Relaxed structures from a DFT study of an O vacancy near the interface of amorphous SiO2 on amorphous InGaZnO4 (model 2)

They can include metastable forms and reference structures, such as a clean host or a free molecule. Learned potentials proposed many of the starting structures, and made any amorphous part.

A reaction's end (Ga20H2In20O150Si35Zn20), relaxed in r2SCAN:
247
Lattice="11 0 0 0 11 0 0 0 26.7144" pbc="T T T"
O 6.962 1.478 0.137
In 8.338 5.812 0.093
In 10.981 9.037 0.104
Zn 8.998 1.179 0.224
O 3.508 9.083 0.17
O 7.208 3.973 0.541
Zn 10.679 3.561 0.608
O 6.629 6.924 0.747
O 6.76 9.516 0.939
Zn 5.894 0.231 1.031
O 9.713 10.564 0.978
Ga 2.521 10.55 1.103
Zn 2.661 7.588 1.264
O 9.715 7.833 1.337
Zn 2.316 2.564 1.708
O 3.922 6.23 1.681
O 4.205 0.077 1.794
O 9.514 2.428 1.783
O 1.426 9.202 1.819
O 0.985 4.091 2.008
O 9.037 5.339 2.083
O 1.592 0.866 2.152
In 8.457 9.238 2.276
Zn 10.531 0.734 2.436
Zn 10.671 6.551 2.367
In 7.856 3.436 2.578
In 5.675 6.651 2.601
O 1.456 6.84 2.932
O 3.497 3.322 2.953
In 2.792 5.237 3.171
O 6.564 1.973 3.317
O 7.431 7.629 3.448
Ga 4.54 10.245 3.44
O 8.906 10.826 3.527
O 6.714 5.052 3.627
Ga 1.602 8.587 3.633
O 3.515 8.736 3.684
O 6.339 10.176 3.742
In 0.019 3.596 3.775
Ga 8.451 5.98 3.83
Zn 4.781 2.374 3.986
O 0.125 1.63 4.238
Zn 1.89 0.829 4.251
Ga 7.322 0.663 4.422
O 9.108 4.066 4.386
O 4.4 6.234 4.404
O 10.03 6.731 4.418
O 3.836 0.604 4.47
O 0.891 10.009 4.606
Zn 10.056 0.078 5.133
O 1.506 4.628 5.052
Zn 6.856 8.669 5.098
Ga 5.694 5.114 5.311
Ga 3.689 7.695 5.439
O 1.767 7.762 5.524
O 8.609 1.339 5.625
O 4.536 3.615 5.569
O 5.009 8.983 5.948
Ga 2.732 3.593 6.093
In 0.216 6.313 6.097
O 6.627 6.704 6.093
O 8.291 9.547 6.07
O 6.161 0.931 6.187
O 2.33 1.775 6.225
In 9.016 3.235 6.392
O 7.01 4.196 6.377
Ga 1.057 9.459 6.443
In 4.285 0.038 6.475
O 10.947 10.943 6.916
O 3.958 6.642 7.002
O 9.523 5.292 7.099
Zn 6.132 2.648 7.221
O 2.667 9.85 7.226
Zn 7.854 0.363 7.261
Ga 7.707 5.763 7.289
Ga 0.869 1.456 7.363
O 10.878 2.997 7.374
O 10.842 8.288 7.41
Zn 5.556 7.708 7.462
Ga 9.024 8.802 7.545
O 2.765 4.076 7.858
O 8.021 2.244 8.088
O 1.056 6.073 8.138
Ga 2.949 5.913 8.323
O 8.163 7.376 8.337
O 4.427 0.545 8.539
Zn 0.053 4.45 8.649
Zn 3.336 2.468 8.82
O 8.361 10.095 8.751
O 5.365 3.003 8.946
O 1.677 1.381 9.017
O 7.167 5.196 9.031
O 5.402 8.664 9.042
In 3.53 9.652 9.124
Ga 0.656 7.776 9.183
O 2.567 7.706 9.532
Ga 8.597 2.647 9.762
Ga 5.615 4.589 9.844
O 4.124 5.691 9.768
Ga 8.713 6.107 9.761
O 0.52 9.525 9.994
Zn 9.854 10.524 9.958
O 9.965 1.462 10.093
O 9.496 4.328 10.076
O 10.317 7.019 10.17
In 7.057 8.86 10.243
In 5.232 1.23 10.394
Ga 0.7 1.95 10.44
O 1.089 3.776 10.705
O 3.673 2.564 10.808
O 7.33 2.038 11.01
O 3.532 10.556 11.01
Ga 3.717 7.037 11.097
O 7.898 7.045 11.141
O 6.109 10.517 11.291
O 8.769 9.665 11.455
Ga 2.769 3.892 11.594
O 5.794 4.682 11.681
In 1.605 10.061 11.694
Zn 10.632 4.617 11.796
O 5.336 7.775 11.832
O 0.899 1.025 11.991
O 2.985 5.659 12.205
In 9.695 7.873 12.187
O 2.769 8.256 12.269
In 7.675 0.327 12.351
Zn 6.753 3.26 12.526
O 10.857 6.235 12.739
In 6.718 6.301 12.711
In 4.477 9.594 12.695
Zn 1.504 7.028 13.163
O 10.313 3.215 13.289
O 8.013 4.525 13.265
O 0.353 8.97 13.282
O 6.109 1.702 13.375
O 2.615 3.379 13.367
O 2.393 10.566 13.729
In 1.014 1.99 13.786
O 8.242 7.463 13.786
O 8.829 0.425 13.94
In 3.502 5.033 14.218
O 5.561 10.384 14.245
Si 9.201 3.969 14.251
O 5.362 6.109 14.393
Si 1.157 9.83 14.444
Si 5.602 0.929 14.721
H 9.853 5.078 14.901
O 0.127 10.975 14.988
O 2.267 6.503 15.052
O 4.155 1.476 15.246
Si 9.503 10.773 15.214
O 8.522 2.987 15.361
Si 8.356 7.826 15.36
O 9.143 9.227 15.504
O 4.197 8.153 15.631
O 1.619 2.399 15.65
Si 5.429 7.097 15.714
O 1.602 8.93 15.699
O 6.812 7.874 15.889
O 6.626 1.234 15.954
Si 2.655 7.761 16.021
Si 3.134 2.364 16.102
O 3.851 3.932 16.13
O 9.146 6.758 16.271
Si 8.058 1.843 16.41
O 9.137 0.645 16.517
O 5.145 6.093 16.948
O 10.601 4.728 17.117
Si 4.635 4.646 17.421
Si 9.461 5.8 17.529
O 2.604 7.553 17.613
O 3.084 1.984 17.663
H 0.053 4.22 17.8
O 8.032 2.437 17.916
O 5.85 3.736 17.9
O 8.082 5.089 17.997
O 0.685 0.87 18.492
Si 7.35 3.755 18.528
O 3.612 4.835 18.634
O 9.98 6.713 18.745
Si 1.979 1.841 18.821
Si 2.641 7.975 19.174
O 1.366 3.279 19.291
O 2.998 9.53 19.438
O 9.871 9.835 19.488
Si 10.835 0.146 19.687
O 1.226 7.572 19.802
O 2.88 1.161 19.987
O 3.743 7.097 19.953
O 7.339 3.718 20.146
Si 3.85 5.501 20.103
Si 10.868 6.769 20.079
O 9.908 1.262 20.444
Si 2.577 10.667 20.529
O 0.172 5.252 20.602
O 5.324 5.255 20.639
Si 1.304 4.09 20.711
O 0.984 10.594 20.701
Si 9.411 9.159 20.932
O 2.715 4.824 21.031
O 10.038 7.689 21.114
O 7.804 9.155 21.192
Si 6.49 4.41 21.349
O 1.046 2.961 21.835
Si 9.357 0.81 21.915
O 7.739 0.676 22.039
O 3.253 10.506 21.953
O 9.878 10.252 22.079
O 5.775 3.277 22.245
O 7.368 5.415 22.232
O 5.686 9.929 22.448
Si 7.269 10.132 22.397
O 9.972 1.818 23.006
Si 4.389 10.651 23.065
Si 0.466 2.412 23.233
O 4.815 1.154 23.438
O 9.63 5.105 23.427
O 8.614 7.464 23.424
Si 8.204 5.894 23.535
Si 5.252 2.684 23.632
O 7.87 9.863 23.887
O 1.33 1.288 24.035
O 3.905 3.428 24.197
O 0.528 3.617 24.285
O 0.929 6.124 24.302
O 3.817 9.955 24.394
Si 10.775 5.011 24.535
Si 8.825 8.678 24.471
O 6.423 2.87 24.747
O 3.231 7.38 24.835
O 7.499 5.594 24.928
O 10.308 9.073 24.878
Si 2.052 6.433 25.424
Si 3.982 8.708 25.394
O 5.574 8.409 25.454
Si 1.173 1.307 25.666
Si 3.427 3.57 25.734
O 2.718 5.003 25.94
O 8.133 8.17 25.875
O 10.208 4.997 26.074
O 10.752 1.882 26.187
O 2.351 2.399 26.264
O 1.508 10.847 26.262
Si 6.339 2.94 26.369
O 1.3 7.194 26.629
Si 6.689 8.288 26.588
O 4.732 3.209 26.672

A reaction's end (Ga20H2In20O150Si35Zn20), relaxed in r2SCAN:
247
Lattice="11 0 0 0 11 0 0 0 26.7144" pbc="T T T"
In 8.397 5.771 0.089
In 10.991 9.029 0.066
Zn 9.024 1.151 0.236
O 6.984 1.437 0.154
O 3.52 9.047 0.155
O 7.249 3.939 0.53
Zn 10.725 3.507 0.618
O 6.716 6.902 0.745
O 6.801 9.478 0.906
Zn 5.897 0.166 0.998
O 9.746 10.54 0.995
Ga 2.542 10.517 1.111
Zn 2.656 7.558 1.242
O 9.73 7.805 1.296
Zn 2.351 2.548 1.728
O 3.957 6.24 1.69
O 4.225 0.044 1.802
O 9.532 2.403 1.786
O 1.436 9.172 1.814
O 1.013 4.069 2.019
O 9.073 5.323 2.096
O 1.621 0.847 2.16
In 8.489 9.229 2.271
Zn 10.701 6.554 2.358
Zn 10.561 0.727 2.451
In 7.889 3.434 2.587
In 5.718 6.661 2.592
O 1.483 6.832 2.942
O 3.536 3.329 2.956
In 2.837 5.243 3.192
O 6.595 2 3.364
O 7.465 7.641 3.458
Ga 4.554 10.265 3.475
O 8.931 10.824 3.539
O 6.745 5.067 3.644
Ga 1.62 8.589 3.643
O 3.524 8.758 3.711
In 0.055 3.613 3.803
Ga 8.484 5.982 3.839
O 6.357 10.192 3.759
Zn 4.81 2.398 4.023
Zn 1.909 0.833 4.272
O 0.153 1.639 4.251
Ga 7.355 0.668 4.432
O 9.136 4.067 4.406
O 4.431 6.262 4.417
O 10.062 6.732 4.427
O 3.849 0.632 4.498
O 0.906 10.016 4.62
O 1.536 4.644 5.08
Zn 6.875 8.682 5.116
Zn 10.075 0.094 5.157
Ga 5.72 5.144 5.332
Ga 3.71 7.72 5.456
O 1.783 7.783 5.545
O 4.554 3.649 5.593
O 8.62 1.346 5.655
O 5.021 9.021 5.964
Ga 2.757 3.622 6.14
In 0.242 6.338 6.123
O 6.637 6.735 6.125
O 8.311 9.569 6.082
O 6.163 0.974 6.243
O 2.351 1.804 6.292
In 9.019 3.251 6.416
O 7.027 4.227 6.413
In 4.29 0.087 6.522
Ga 1.081 9.488 6.466
O 10.977 10.98 6.938
O 3.964 6.679 7.033
O 9.539 5.315 7.127
Zn 7.844 0.399 7.292
Zn 6.139 2.695 7.286
Ga 7.719 5.799 7.328
O 2.681 9.89 7.266
Ga 0.876 1.496 7.425
O 10.876 3.033 7.415
O 10.862 8.325 7.441
Zn 5.555 7.754 7.491
Ga 9.04 8.841 7.566
O 2.806 4.119 7.9
O 8.03 2.285 8.141
O 1.055 6.097 8.183
Ga 2.961 5.956 8.367
O 8.194 7.408 8.351
O 4.402 0.635 8.596
Zn 10.949 4.529 8.662
O 8.363 10.136 8.765
Zn 3.327 2.512 8.877
O 5.395 3.069 9.025
O 5.407 8.753 9.049
O 1.643 1.459 9.105
O 7.178 5.248 9.072
Ga 0.653 7.824 9.225
In 3.527 9.722 9.177
O 2.562 7.751 9.546
Ga 8.578 2.716 9.825
O 4.156 5.759 9.817
Ga 8.702 6.183 9.817
Ga 5.644 4.654 9.938
O 0.494 9.585 10.033
Zn 9.83 10.595 9.989
O 9.944 1.525 10.166
O 9.479 4.397 10.171
O 10.322 7.077 10.237
In 7.032 8.967 10.281
In 5.256 1.353 10.447
Ga 0.668 2.021 10.534
O 3.661 2.647 10.862
O 1.009 3.824 10.914
O 7.349 2.167 11.126
Ga 3.682 7.087 11.131
O 3.478 10.607 11.059
O 7.867 7.145 11.16
O 6.084 10.629 11.314
O 8.732 9.77 11.486
Ga 2.72 3.914 11.694
In 1.552 10.141 11.742
O 5.912 4.742 11.767
O 5.282 7.863 11.866
Zn 10.543 4.689 11.989
O 0.871 1.124 12.119
O 2.978 5.691 12.249
In 9.657 7.989 12.223
O 2.689 8.28 12.275
In 7.629 0.401 12.441
Zn 6.943 3.404 12.719
In 4.392 9.647 12.746
In 6.696 6.434 12.766
O 10.755 6.344 12.882
Zn 1.456 7.067 13.181
O 0.306 9.095 13.315
O 6.167 1.833 13.482
O 2.6 3.428 13.475
O 8.062 4.775 13.581
O 10.351 3.566 13.763
O 8.123 7.711 13.755
O 2.442 10.537 13.784
O 8.96 0.61 13.894
In 0.919 2.134 13.901
O 5.572 10.47 14.2
In 3.514 5.105 14.255
O 5.332 6.212 14.438
Si 1.156 9.886 14.489
Si 9.138 4.217 14.728
Si 5.59 0.989 14.753
O 0.181 0.089 15.037
O 2.213 6.529 15.072
O 4.125 1.551 15.219
Si 9.535 10.918 15.2
Si 8.268 8.015 15.341
O 8.284 3.005 15.448
O 9.092 9.397 15.459
O 4.113 8.238 15.621
Si 5.377 7.222 15.744
O 1.517 8.951 15.749
O 1.615 2.546 15.772
O 6.725 8.06 15.888
O 6.567 1.138 16.047
Si 2.593 7.792 16.039
Si 3.167 2.441 16.14
O 3.877 4 16.169
O 9.039 6.942 16.221
O 9.161 0.748 16.525
Si 7.963 1.829 16.506
H 0.314 3.401 16.61
Si 9.512 5.491 16.861
O 5.107 6.217 16.987
O 10.617 3.736 17.223
Si 4.652 4.747 17.452
O 2.612 7.515 17.615
O 3.177 1.942 17.666
O 8.268 4.971 17.815
O 5.897 3.874 17.893
O 7.909 2.352 18.033
O 10.534 6.152 18.031
H 0.032 3.667 18.102
O 0.778 0.761 18.405
Si 7.404 3.805 18.502
O 3.611 4.833 18.661
Si 2.057 1.728 18.8
Si 2.565 7.902 19.182
O 9.881 9.761 19.232
O 1.406 3.148 19.264
O 2.986 9.436 19.461
Si 10.867 0.03 19.554
Si 10.816 6.524 19.574
O 1.093 7.512 19.689
O 2.927 1.054 19.981
O 3.609 7.033 20.043
O 7.383 3.897 20.115
Si 3.781 5.444 20.164
O 9.94 1.121 20.336
O 0.111 5.121 20.392
O 9.666 7.394 20.352
Si 2.569 10.577 20.541
Si 9.287 8.956 20.564
O 0.971 10.505 20.633
Si 1.243 3.989 20.659
O 5.243 5.227 20.735
O 7.697 9.026 20.943
O 2.637 4.722 21.043
Si 6.499 4.447 21.36
Si 9.4 0.562 21.773
O 0.953 2.867 21.78
O 9.823 9.948 21.8
O 7.778 0.518 21.864
O 3.199 10.457 21.992
O 5.888 3.236 22.239
Si 7.249 9.993 22.202
O 7.337 5.475 22.251
O 5.657 9.861 22.31
O 10.039 1.483 22.933
Si 4.416 10.599 23.024
Si 0.449 2.251 23.183
O 4.888 1.099 23.372
O 9.618 4.98 23.398
O 8.821 7.397 23.362
Si 8.259 5.875 23.516
Si 5.322 2.628 23.606
O 7.854 9.726 23.692
O 1.383 1.211 24.026
O 3.965 3.361 24.175
O 0.461 3.469 24.228
O 0.939 5.997 24.283
Si 8.876 8.661 24.378
O 3.907 9.918 24.386
Si 10.773 4.888 24.5
O 6.472 2.813 24.747
O 3.209 7.356 24.805
O 10.313 9.165 24.837
O 7.557 5.631 24.921
Si 2.055 6.373 25.395
Si 4.001 8.658 25.383
O 5.58 8.31 25.46
Si 1.212 1.265 25.656
Si 3.472 3.522 25.708
O 8.16 8.183 25.785
O 2.763 4.959 25.907
O 10.23 4.902 26.05
O 10.792 1.828 26.198
O 2.386 2.363 26.245
O 1.541 10.807 26.263
Si 6.376 2.898 26.369
O 1.298 7.142 26.599
Si 6.742 8.248 26.55
O 4.769 3.174 26.661

A reaction's end (Ga20H2In20O150Si35Zn20), relaxed in r2SCAN:
247
Lattice="11 0 0 0 11 0 0 0 26.7144" pbc="T T T"
O 4.714 3.21 0.004
In 8.334 5.806 0.08
In 10.977 9.05 0.083
Zn 8.992 1.196 0.235
O 6.957 1.486 0.159
O 3.511 9.078 0.161
Zn 10.693 3.566 0.615
O 7.198 3.983 0.561
O 6.623 6.917 0.738
O 6.782 9.51 0.91
Zn 5.884 0.202 0.984
O 9.719 10.578 0.969
Ga 2.528 10.543 1.105
Zn 2.663 7.588 1.262
O 9.724 7.858 1.334
Zn 2.324 2.567 1.736
O 3.938 6.241 1.692
O 4.216 0.072 1.788
O 9.524 2.441 1.787
O 1.438 9.2 1.825
O 1.002 4.101 2.011
O 9.054 5.362 2.077
O 1.609 0.862 2.158
In 8.471 9.267 2.27
Zn 10.552 0.752 2.433
Zn 10.693 6.583 2.354
In 7.884 3.465 2.589
In 5.693 6.672 2.607
O 1.475 6.852 2.943
O 3.481 3.318 3.011
In 2.815 5.254 3.181
O 6.6 2.015 3.35
O 7.453 7.656 3.437
Ga 4.579 10.261 3.44
O 8.943 10.854 3.523
O 6.747 5.083 3.637
Ga 1.643 8.602 3.638
O 3.56 8.746 3.684
O 6.384 10.205 3.731
In 0.054 3.62 3.791
Ga 8.484 6.016 3.824
Zn 4.816 2.392 4.005
Zn 1.935 0.854 4.248
O 0.159 1.652 4.237
Ga 7.368 0.693 4.423
O 9.146 4.106 4.393
O 4.429 6.25 4.42
O 10.058 6.767 4.422
O 3.888 0.613 4.481
O 0.941 10.031 4.611
Zn 10.094 0.096 5.129
O 1.539 4.669 5.062
Zn 6.903 8.695 5.091
Ga 5.74 5.144 5.321
Ga 3.737 7.716 5.451
O 1.821 7.786 5.53
O 8.659 1.379 5.624
O 4.593 3.64 5.584
O 5.059 9.01 5.945
O 8.353 9.577 6.039
Ga 2.78 3.628 6.076
In 0.26 6.35 6.099
O 6.669 6.747 6.093
O 6.214 0.961 6.205
O 2.363 1.817 6.17
In 9.057 3.286 6.396
O 7.052 4.24 6.398
Ga 1.118 9.498 6.444
In 4.351 0.053 6.488
O 10.998 10.98 6.911
O 4.021 6.681 7.034
O 9.564 5.357 7.121
Zn 6.181 2.683 7.245
O 2.729 9.871 7.237
Zn 7.92 0.418 7.258
Ga 0.909 1.514 7.311
Ga 7.744 5.817 7.295
O 10.933 3.066 7.354
O 10.904 8.319 7.398
Zn 5.606 7.764 7.478
Ga 9.092 8.838 7.51
O 2.84 4.09 7.846
O 8.067 2.3 8.085
O 1.136 6.12 8.155
Ga 3.024 5.911 8.336
O 8.182 7.459 8.341
O 4.492 0.587 8.565
Zn 0.121 4.495 8.67
O 8.465 10.154 8.714
Zn 3.436 2.482 8.798
O 1.763 1.419 8.935
O 5.467 3.017 9.007
O 7.196 5.28 9.04
O 5.457 8.734 9.055
Ga 0.733 7.811 9.185
In 3.564 9.715 9.153
O 2.655 7.74 9.586
Ga 8.666 2.696 9.752
O 4.137 5.649 9.831
Ga 8.758 6.166 9.764
Ga 5.687 4.619 9.884
Zn 10.015 10.564 9.881
O 10.044 1.508 9.972
O 0.685 9.574 9.958
O 9.527 4.387 10.078
O 10.333 7.127 10.13
In 7.192 8.933 10.152
Ga 0.775 2.002 10.334
In 5.27 1.262 10.476
O 1.123 3.839 10.619
O 3.693 2.606 10.797
O 7.459 2.092 11.058
Ga 3.725 7.088 11.117
O 7.935 7.11 11.149
O 3.624 10.614 11.061
O 6.246 10.54 11.292
O 8.917 9.736 11.387
Ga 2.803 3.991 11.512
O 5.937 4.693 11.717
O 0.938 1.029 11.834
Zn 10.66 4.59 11.811
O 5.364 7.747 11.827
In 1.678 10.089 11.751
O 2.975 5.738 12.202
In 9.717 7.909 12.191
In 7.866 0.389 12.294
O 2.827 8.358 12.368
Zn 6.886 3.291 12.617
O 10.899 6.262 12.648
In 4.667 9.582 12.625
In 6.766 6.335 12.737
O 10.284 2.975 13.087
Zn 1.493 7.099 13.195
O 6.085 1.71 13.299
O 2.606 3.45 13.276
O 0.334 8.991 13.3
O 8.166 4.521 13.436
In 1.167 1.915 13.662
O 8.259 7.469 13.803
O 2.071 10.867 13.843
O 8.394 10.884 14.123
Si 9.363 3.739 14.229
In 3.461 5.081 14.202
O 5.309 10.464 14.316
O 5.335 6.118 14.391
Si 0.968 9.91 14.522
Si 5.481 1.023 14.661
O 10.429 4.672 15.022
O 4.033 1.658 15.113
O 2.21 6.54 15.058
O 10.842 10.911 15.117
O 8.661 2.693 15.265
H 0.148 4.163 15.426
Si 8.305 7.688 15.413
Si 9.273 10.541 15.393
O 1.515 2.605 15.55
O 4.152 8.157 15.648
Si 5.379 7.104 15.718
O 1.587 8.997 15.691
O 6.748 7.905 15.847
O 9.207 8.97 15.776
O 6.452 1.395 15.921
Si 3.023 2.477 16.049
Si 2.605 7.803 16.027
O 3.752 4.024 16.143
O 8.868 6.443 16.249
Si 7.948 1.778 16.402
O 8.805 0.431 16.651
O 5.131 6.109 16.966
H 10.136 4.467 17.37
Si 4.574 4.68 17.438
O 2.962 1.982 17.568
Si 9.303 5.643 17.582
O 2.541 7.572 17.617
O 7.982 2.514 17.843
O 5.753 3.716 17.901
O 7.926 5.143 18.289
O 0.616 0.881 18.468
Si 7.228 3.721 18.586
O 10.102 6.648 18.561
O 3.559 4.864 18.654
Si 1.918 1.847 18.785
Si 2.601 7.974 19.186
O 1.356 3.274 19.299
O 2.969 9.525 19.446
O 9.833 9.836 19.448
Si 10.789 0.149 19.67
O 1.19 7.578 19.833
O 2.862 1.153 19.906
Si 10.834 6.736 19.993
O 3.71 7.103 19.965
Si 3.804 5.507 20.132
O 7.177 3.538 20.19
O 9.86 1.245 20.45
Si 2.547 10.686 20.506
O 0.12 5.24 20.581
Si 1.259 4.084 20.703
O 5.277 5.238 20.672
O 0.953 10.618 20.679
Si 9.341 9.134 20.866
O 2.658 4.838 21.05
O 9.899 7.63 20.963
O 7.738 9.159 21.15
Si 6.413 4.343 21.378
O 1.007 2.955 21.834
Si 9.34 0.766 21.921
O 3.223 10.578 21.937
O 9.84 10.192 22.037
O 7.723 0.658 22.066
O 7.356 5.322 22.225
O 5.669 3.249 22.291
O 5.644 9.938 22.439
Si 7.23 10.114 22.384
O 9.981 1.747 23.023
Si 4.345 10.643 23.069
Si 0.46 2.385 23.236
O 9.63 5.069 23.418
O 8.605 7.416 23.388
O 4.777 1.119 23.538
Si 8.194 5.843 23.515
Si 5.198 2.659 23.689
O 7.839 9.804 23.863
O 1.341 1.278 24.049
O 3.858 3.414 24.247
O 0.517 3.589 24.293
O 0.927 6.098 24.313
Si 8.815 8.632 24.437
O 3.754 9.884 24.352
Si 10.769 4.985 24.532
O 6.385 2.872 24.78
O 7.496 5.561 24.914
O 3.243 7.322 24.867
O 10.292 9.042 24.854
Si 2.036 6.408 25.447
O 5.573 8.415 25.442
Si 3.974 8.677 25.388
Si 1.166 1.296 25.678
Si 3.401 3.558 25.785
O 8.131 8.121 25.848
O 2.677 4.981 26
O 10.201 4.985 26.071
O 10.748 1.878 26.196
O 2.341 2.374 26.303
O 1.493 10.831 26.27
Si 6.322 2.947 26.401
O 1.287 7.197 26.637
Si 6.693 8.274 26.57

A reaction's end (Ga20H2In20O150Si35Zn20), relaxed in HSE06:
247
Lattice="11 0 0 0 11 0 0 0 26.7144" pbc="T T T"
In 8.336 5.674 0.044
O 6.945 1.388 0.123
In 10.994 9.036 0.075
O 3.528 9.061 0.126
Zn 9.006 1.137 0.204
O 7.222 3.881 0.52
Zn 10.699 3.502 0.62
O 6.727 6.861 0.734
Zn 5.87 0.087 0.938
O 6.818 9.429 0.908
O 9.747 10.549 0.983
Ga 2.541 10.535 1.105
Zn 2.677 7.574 1.227
O 9.783 7.857 1.35
O 9.485 2.387 1.742
Zn 2.327 2.585 1.73
O 3.982 6.271 1.713
O 4.227 0.023 1.803
O 1.462 9.181 1.807
O 0.967 4.077 2.031
O 9.046 5.325 2.054
O 1.631 0.867 2.15
Zn 10.723 6.531 2.33
In 8.514 9.235 2.27
Zn 10.553 0.756 2.428
In 7.895 3.428 2.592
In 5.745 6.664 2.595
O 1.505 6.841 2.939
O 3.509 3.361 2.968
In 2.868 5.282 3.211
O 6.597 2.031 3.395
O 7.472 7.647 3.452
Ga 4.551 10.282 3.49
O 8.924 10.827 3.532
O 6.758 5.079 3.646
Ga 1.631 8.598 3.636
O 3.525 8.778 3.734
In 0.087 3.637 3.847
Ga 8.496 5.985 3.801
O 6.348 10.206 3.777
Zn 4.796 2.419 4.025
O 0.15 1.656 4.223
Zn 1.903 0.834 4.265
Ga 7.357 0.675 4.42
O 9.147 4.055 4.376
O 4.446 6.285 4.424
O 10.082 6.691 4.403
O 3.849 0.644 4.515
O 0.911 10.02 4.615
Zn 10.079 0.116 5.145
O 1.545 4.668 5.091
Zn 6.877 8.692 5.119
Ga 5.734 5.16 5.331
Ga 3.711 7.738 5.464
O 1.78 7.799 5.544
O 4.554 3.684 5.586
O 8.608 1.347 5.65
O 5.022 9.031 5.978
Ga 2.768 3.648 6.15
In 0.247 6.365 6.113
O 6.628 6.734 6.141
O 8.312 9.57 6.093
O 6.154 0.982 6.272
O 2.34 1.843 6.286
In 9 3.252 6.391
O 7.036 4.232 6.413
In 4.3 0.088 6.535
Ga 1.09 9.508 6.465
O 10.997 0.003 6.919
O 3.94 6.709 7.043
O 9.537 5.325 7.088
Zn 7.843 0.398 7.289
Zn 6.153 2.704 7.303
Ga 7.724 5.803 7.326
O 2.689 9.904 7.274
Ga 0.873 1.526 7.416
O 10.85 3.044 7.377
O 10.868 8.351 7.445
Zn 5.542 7.758 7.5
Ga 9.043 8.845 7.572
O 2.814 4.144 7.905
O 8.04 2.293 8.142
O 1.038 6.111 8.171
O 8.209 7.403 8.339
Ga 2.946 5.979 8.377
O 4.388 0.641 8.611
Zn 10.889 4.558 8.6
O 8.364 10.131 8.771
Zn 3.313 2.535 8.896
O 5.397 3.082 9.038
O 1.617 1.511 9.101
O 7.167 5.271 9.069
O 5.411 8.765 9.06
Ga 0.64 7.838 9.232
In 3.533 9.719 9.182
O 2.545 7.753 9.551
Ga 8.58 2.72 9.827
O 4.15 5.777 9.822
Ga 8.684 6.204 9.823
Ga 5.639 4.674 9.938
Zn 9.818 10.599 10.009
O 9.474 4.41 10.15
O 0.482 9.591 10.055
O 9.937 1.531 10.187
O 10.299 7.101 10.236
In 7.026 8.993 10.286
In 5.262 1.369 10.434
Ga 0.658 2.021 10.555
O 3.676 2.653 10.877
O 1.007 3.799 10.985
O 7.351 2.171 11.13
O 3.455 10.576 11.062
Ga 3.666 7.079 11.151
O 7.843 7.166 11.161
O 6.076 10.652 11.301
O 8.707 9.772 11.496
Ga 2.723 3.896 11.728
O 5.93 4.759 11.761
In 1.541 10.129 11.757
O 5.257 7.862 11.889
Zn 10.539 4.69 12
O 0.871 1.115 12.134
In 9.632 7.993 12.227
O 2.987 5.674 12.266
O 2.671 8.268 12.282
In 7.609 0.41 12.443
Zn 6.927 3.406 12.725
In 4.368 9.64 12.741
In 6.679 6.442 12.77
O 10.735 6.358 12.863
Zn 1.43 7.077 13.205
O 0.295 9.083 13.325
O 6.164 1.824 13.49
O 2.609 3.427 13.509
O 8.047 4.755 13.613
O 10.342 3.555 13.775
O 8.111 7.692 13.763
O 2.421 10.523 13.787
O 8.915 0.547 13.914
In 0.917 2.143 13.899
O 5.532 10.469 14.187
In 3.501 5.114 14.274
O 5.321 6.204 14.447
Si 1.138 9.879 14.497
Si 5.573 0.978 14.75
Si 9.126 4.189 14.744
O 0.155 0.069 15.042
O 2.207 6.535 15.076
O 4.119 1.554 15.22
Si 9.515 10.876 15.213
Si 8.262 7.98 15.351
O 8.292 2.962 15.458
O 9.099 9.35 15.478
O 4.114 8.225 15.636
O 1.605 2.526 15.771
Si 5.372 7.207 15.755
O 1.519 8.95 15.754
O 6.721 8.038 15.899
O 6.548 1.112 16.044
Si 2.591 7.792 16.045
Si 3.155 2.435 16.139
O 3.856 3.996 16.179
O 9.021 6.892 16.216
O 9.13 0.698 16.538
Si 7.945 1.79 16.507
H 0.325 3.397 16.599
Si 9.511 5.454 16.866
O 5.1 6.199 16.991
O 10.653 3.757 17.221
Si 4.647 4.731 17.454
O 2.606 7.501 17.614
O 3.168 1.932 17.663
O 8.275 4.926 17.821
O 5.895 3.857 17.872
O 7.886 2.314 18.032
O 10.515 6.143 18.032
H 0.072 3.678 18.093
O 0.784 0.75 18.413
Si 7.393 3.771 18.493
O 3.623 4.82 18.674
Si 2.06 1.715 18.803
Si 2.561 7.889 19.178
O 9.891 9.752 19.229
O 1.413 3.134 19.27
O 2.982 9.421 19.448
Si 10.875 0.017 19.558
Si 10.813 6.514 19.569
O 1.091 7.499 19.678
O 2.935 1.035 19.975
O 3.602 7.025 20.043
O 7.356 3.869 20.102
Si 3.781 5.44 20.171
O 9.946 1.107 20.334
O 0.118 5.113 20.382
O 9.674 7.389 20.351
Si 2.576 10.559 20.53
Si 9.296 8.95 20.556
O 0.98 10.494 20.633
Si 1.246 3.984 20.657
O 5.239 5.231 20.749
O 7.71 9.019 20.934
O 2.636 4.717 21.044
Si 6.496 4.439 21.349
Si 9.409 0.551 21.768
O 0.951 2.87 21.781
O 9.83 9.939 21.792
O 7.791 0.504 21.866
O 3.216 10.423 21.973
O 5.888 3.237 22.237
O 7.358 5.464 22.214
Si 7.27 9.979 22.198
O 5.68 9.854 22.299
O 10.043 1.476 22.923
Si 4.432 10.583 23
Si 0.445 2.251 23.179
O 4.878 1.092 23.334
O 9.621 4.976 23.39
O 8.823 7.381 23.358
Si 8.259 5.862 23.489
Si 5.311 2.614 23.589
O 7.87 9.705 23.688
O 1.378 1.216 24.022
O 3.958 3.345 24.159
O 0.45 3.467 24.222
O 0.938 5.989 24.287
Si 8.883 8.636 24.378
O 3.943 9.905 24.367
Si 10.768 4.886 24.496
O 6.453 2.782 24.736
O 3.211 7.357 24.786
O 7.53 5.604 24.875
O 10.313 9.138 24.851
Si 2.062 6.375 25.384
Si 4.013 8.649 25.367
O 5.586 8.285 25.47
Si 1.205 1.277 25.649
Si 3.465 3.519 25.687
O 8.168 8.144 25.778
O 2.785 4.967 25.885
O 10.208 4.897 26.036
O 10.785 1.83 26.185
O 2.368 2.384 26.233
O 1.546 10.826 26.26
Si 6.347 2.849 26.355
Si 6.757 8.206 26.547
O 4.75 3.152 26.642
O 1.319 7.141 26.591
